Relaxed surfaces of SiFe3 (Pm-3m)

Miller indices refer to the conventional cell with roughly a = 3.6 Å. A slab's termination, or an adsorbate's site, needn't be the most stable one. Unless it was free, the lattice is the bulk crystal's, which may come from another functional.

A (111) slab with C added as an adsorbate (1 C, 12 Fe and 4 Si atoms, net moment 23.8 μB), relaxed in RPBE with the first 8 atoms held:
17
Lattice="5.0944 0 0 2.5472 4.4119 0 0 0 20.3794" pbc="T T F"
Si 5.094 2.941 5.717
Fe 1.275 0.736 5.854
Fe 3.819 0.736 5.854
Fe 2.547 2.94 5.854
Si 2.547 1.471 7.904
Fe 5.094 1.473 7.892
Fe 3.823 3.675 7.892
Fe 6.366 3.675 7.892
Si 0 0 10.01
Fe 2.547 0.005 9.974
Fe 1.278 2.204 9.974
Fe 3.817 2.204 9.974
Si 5.094 2.941 11.979
Fe 1.299 0.75 12.099
Fe 3.795 0.75 12.099
Fe 2.547 2.912 12.099
C 0 0 13.099

A (111) slab with C added as an adsorbate (1 C, 12 Fe and 4 Si atoms, net moment 24.8 μB), relaxed in RPBE with the first 8 atoms held:
17
Lattice="5.0944 0 0 2.5472 4.4119 0 0 0 20.3794" pbc="T T F"
Si 5.094 2.941 5.717
Fe 1.275 0.736 5.854
Fe 3.819 0.736 5.854
Fe 2.547 2.94 5.854
Si 2.547 1.471 7.904
Fe 5.094 1.473 7.892
Fe 3.823 3.675 7.892
Fe 6.366 3.675 7.892
Si 0 0 10.016
Fe 2.547 0.004 9.968
Fe 1.277 2.204 9.968
Fe 3.817 2.204 9.968
Si 5.095 2.941 11.989
Fe 1.258 0.726 12.104
Fe 3.837 0.726 12.104
Fe 2.547 2.96 12.104
C 2.547 1.471 13.143

A (111) slab with O added as an adsorbate (12 Fe, 1 O and 4 Si atoms, net moment 25.5 μB), relaxed in RPBE with the first 8 atoms held:
17
Lattice="5.0944 0 0 2.5472 4.4119 0 0 0 20.3794" pbc="T T F"
Si 5.094 2.941 5.717
Fe 1.275 0.736 5.854
Fe 3.819 0.736 5.854
Fe 2.547 2.94 5.854
Si 2.547 1.471 7.904
Fe 5.094 1.473 7.892
Fe 3.823 3.675 7.892
Fe 6.366 3.675 7.892
Si 0 0 9.977
Fe 2.547 0.01 9.981
Fe 1.282 2.201 9.981
Fe 3.812 2.201 9.981
Si 5.094 2.941 11.981
Fe 1.279 0.738 12.086
Fe 3.816 0.738 12.086
Fe 2.547 2.935 12.086
O 0 0 13.262

A (111) slab (12 Fe and 4 Si atoms, net moment 27 μB), relaxed in RPBE with the first 8 atoms held:
16
Lattice="5.0944 0 0 2.5472 4.4119 0 0 0 20.3794" pbc="T T F"
Si 5.094 2.941 5.717
Fe 1.275 0.736 5.854
Fe 3.819 0.736 5.854
Fe 2.547 2.94 5.854
Si 2.547 1.471 7.904
Fe 5.094 1.473 7.892
Fe 3.823 3.675 7.892
Fe 6.366 3.675 7.892
Si 0 0 9.976
Fe 3.823 2.207 9.987
Fe 6.366 2.207 9.987
Fe 5.094 4.41 9.987
Fe 1.271 0.734 12.027
Fe 3.823 0.734 12.027
Fe 2.547 2.944 12.027
Si 5.094 2.941 12.16
